Relaxed structures: Ca4NiS6

In Ca4NiS6, a fraction x of the Ca atoms was replaced by Sr. Every composition used one cell of 22 atoms with 8 of these sites, and the atoms and the lattice relaxed.

Ca4NiS6 (R-3c), relaxed in HSE06 (VASP):
{"group": "R-3c", "cell": {"a": 10.955, "c": 13.498}, "sites": [["Ca", "6a", 0, 0, 0.25], ["Ca", "18e", 0, 0.4177, 0.25], ["Ni", "6b", 0, 0, 0], ["S", "36f", 0.055, 0.1952, 0.4001]]}

Sr3Ca5Ni2S12 (R32), relaxed in PBEsol (VASP):
{"group": "R32", "cell": {"a": 10.981, "c": 13.37}, "sites": [["Ca", "3a", 0, 0, 0], ["Ca", "3b", 0, 0, 0.5], ["Ca", "9d", 0, 0.3974, 0], ["Ni", "6c", 0, 0, 0.2514], ["S", "18f", 0.0362, 0.189, 0.1506], ["S", "18f", 0.0447, 0.8541, 0.6463], ["Sr", "9e", 0, 0.6126, 0.5]]}

Sr5Ca3Ni2S12 (R32), relaxed in PBEsol (VASP):
{"group": "R32", "cell": {"a": 10.949, "c": 13.98}, "sites": [["Ca", "9e", 0, 0.5952, 0.5], ["Ni", "6c", 0, 0, 0.2468], ["S", "18f", 0.0358, 0.8455, 0.6577], ["S", "18f", 0.0474, 0.196, 0.1504], ["Sr", "3a", 0, 0, 0], ["Sr", "3b", 0, 0, 0.5], ["Sr", "9d", 0, 0.3881, 0]]}

Sr5Ca3Ni2S12 (R32), relaxed in r2SCAN (VASP):
{"group": "R32", "cell": {"a": 11.127, "c": 14.122}, "sites": [["Ca", "9e", 0, 0.5932, 0.5], ["Ni", "6c", 0, 0, 0.2468], ["S", "18f", 0.0379, 0.848, 0.6579], ["S", "18f", 0.0485, 0.1956, 0.1501], ["Sr", "3a", 0, 0, 0], ["Sr", "3b", 0, 0, 0.5], ["Sr", "9d", 0, 0.3907, 0]]}

Sr7CaNi2S12 (R32), relaxed in PBEsol (VASP):
{"group": "R32", "cell": {"a": 11.161, "c": 13.733}, "sites": [["Ca", "3a", 0, 0, 0], ["Ni", "6c", 0, 0, 0.2478], ["S", "18f", 0.031, 0.8457, 0.6536], ["S", "18f", 0.0316, 0.1834, 0.1478], ["Sr", "3b", 0, 0, 0.5], ["Sr", "9d", 0, 0.3812, 0], ["Sr", "9e", 0, 0.6181, 0.5]]}

Sr7CaNi2S12 (R32), relaxed in r2SCAN (VASP):
{"group": "R32", "cell": {"a": 11.341, "c": 13.853}, "sites": [["Ca", "3a", 0, 0, 0], ["Ni", "6c", 0, 0, 0.2475], ["S", "18f", 0.0326, 0.8474, 0.6535], ["S", "18f", 0.0332, 0.1835, 0.1474], ["Sr", "3b", 0, 0, 0.5], ["Sr", "9d", 0, 0.3824, 0], ["Sr", "9e", 0, 0.6168, 0.5]]}

Sr4NiS6 (R-3c), relaxed in PBEsol (VASP):
{"group": "R-3c", "cell": {"a": 11.15, "c": 13.989}, "sites": [["Ni", "6b", 0, 0, 0], ["S", "36f", 0.0315, 0.186, 0.4033], ["Sr", "6a", 0, 0, 0.25], ["Sr", "18e", 0, 0.3823, 0.25]]}

Sr4NiS6 (R-3c), relaxed in r2SCAN (VASP):
{"group": "R-3c", "cell": {"a": 11.333, "c": 14.111}, "sites": [["Ni", "6b", 0, 0, 0], ["S", "36f", 0.0334, 0.1861, 0.4029], ["Sr", "6a", 0, 0, 0.25], ["Sr", "18e", 0, 0.384, 0.25]]}
